Relaxed surfaces of La5InSe4 (I4/m)

Miller indices refer to the conventional cell with roughly a = 9.8 Å, c = 6.2 Å. A slab's termination, or an adsorbate's site, needn't be the most stable one. Unless it was free, the lattice is the bulk crystal's, which may come from another functional.

A (310) slab (4 In, 20 La and 16 Se atoms), relaxed in r2SCAN+rVV10:
40
Lattice="6.1703 0 0 3.0851 15.4799 0 0 0 25.0605" pbc="T T F"
In 3.085 3.076 7.723
Se 6.17 6.265 7.789
Se 3.085 9.321 7.817
Se 6.17 12.32 7.765
La 3.085 12.395 7.944
Se 3.085 15.457 7.864
La 6.17 3.101 7.981
La 3.085 6.275 8.046
La 6.17 9.301 8.122
La 6.17 15.364 8.101
La 6.17 6.187 10.896
Se 3.085 0.023 11.047
La 6.17 0.058 10.995
La 3.085 3.108 10.983
Se 6.17 3.112 10.984
Se 3.085 6.175 10.996
La 3.085 9.224 11
Se 6.17 9.262 11.031
In 3.085 12.382 10.996
La 6.17 12.383 11.001
Se 3.085 3.073 14.014
Se 3.085 9.314 14.03
La 6.17 3.038 14.065
La 3.085 6.193 14.06
In 6.17 6.194 14.064
La 6.17 9.352 14.061
Se 6.17 12.401 14.065
Se 3.085 15.464 14.077
La 6.17 15.468 14.078
La 3.085 12.389 14.164
La 3.085 9.274 16.938
La 3.085 3.212 16.96
La 6.17 12.301 17.014
La 6.17 6.181 17.117
La 3.085 15.475 17.08
Se 6.17 3.119 17.196
Se 6.17 9.255 17.243
In 3.085 0.02 17.337
Se 3.085 6.256 17.296
Se 3.085 12.311 17.272

A (001) slab (4 In, 20 La and 16 Se atoms), relaxed in r2SCAN+rVV10:
40
Lattice="9.7904 0 0 0 9.7904 0 0 0 24.8954" pbc="T T F"
In 4.895 4.895 7.632
Se 6.868 0.999 7.756
Se 0.999 2.922 7.756
Se 8.791 6.868 7.756
Se 2.922 8.791 7.756
La 0 0 7.891
La 3.902 1.899 7.979
La 7.892 3.902 7.979
La 1.899 5.888 7.979
La 5.888 7.892 7.979
La 4.895 4.895 10.841
In 0 0 10.924
La 6.8 0.998 10.925
Se 3.904 1.956 10.919
La 0.998 2.99 10.925
Se 7.835 3.904 10.919
Se 1.956 5.887 10.919
La 8.792 6.8 10.925
Se 5.887 7.835 10.919
La 2.99 8.792 10.925
Se 6.851 0.992 13.976
La 3.897 1.905 13.971
Se 0.992 2.939 13.976
La 7.886 3.897 13.971
In 4.895 4.895 13.971
La 1.905 5.894 13.971
Se 8.799 6.851 13.976
La 5.894 7.886 13.971
Se 2.939 8.799 13.976
La 0 0 14.054
La 6.794 0.993 16.916
La 0.993 2.997 16.916
La 8.797 6.794 16.916
La 2.997 8.797 16.916
La 4.895 4.895 17.004
Se 3.896 1.973 17.139
Se 7.817 3.896 17.139
Se 1.973 5.894 17.139
Se 5.894 7.817 17.139
In 0 0 17.263

A (100) slab (3 In, 15 La and 12 Se atoms), relaxed in r2SCAN+rVV10 with the first 10 atoms held:
30
Lattice="6.1703 0 0 0 9.7904 0 0 0 29.4331" pbc="T T F"
La 3.085 8.79 12.715
Se 0 8.787 12.772
La 0 5.896 13.819
Se 3.085 5.898 13.763
Se 0 2.943 14.712
La 3.085 3 14.714
La 0 0 15.715
In 3.085 0 15.715
Se 0 6.847 16.718
La 3.085 6.791 16.716
Se 3.085 3.721 7.805
La 0 3.675 7.967
Se 0 0.925 8.829
La 3.085 1.033 9.115
Se 3.085 7.869 9.741
La 0 7.951 9.964
In 0 4.899 10.748
La 3.085 4.933 10.746
La 0 1.914 11.847
Se 3.085 1.978 11.869
La 0 3.896 17.623
Se 3.085 3.883 17.666
La 3.085 0.944 18.748
Se 0 0.995 18.661
La 0 7.847 19.48
Se 3.085 7.813 19.654
La 3.085 4.871 20.508
In 0 4.928 20.702
La 0 1.947 21.434
Se 3.085 2.012 21.589
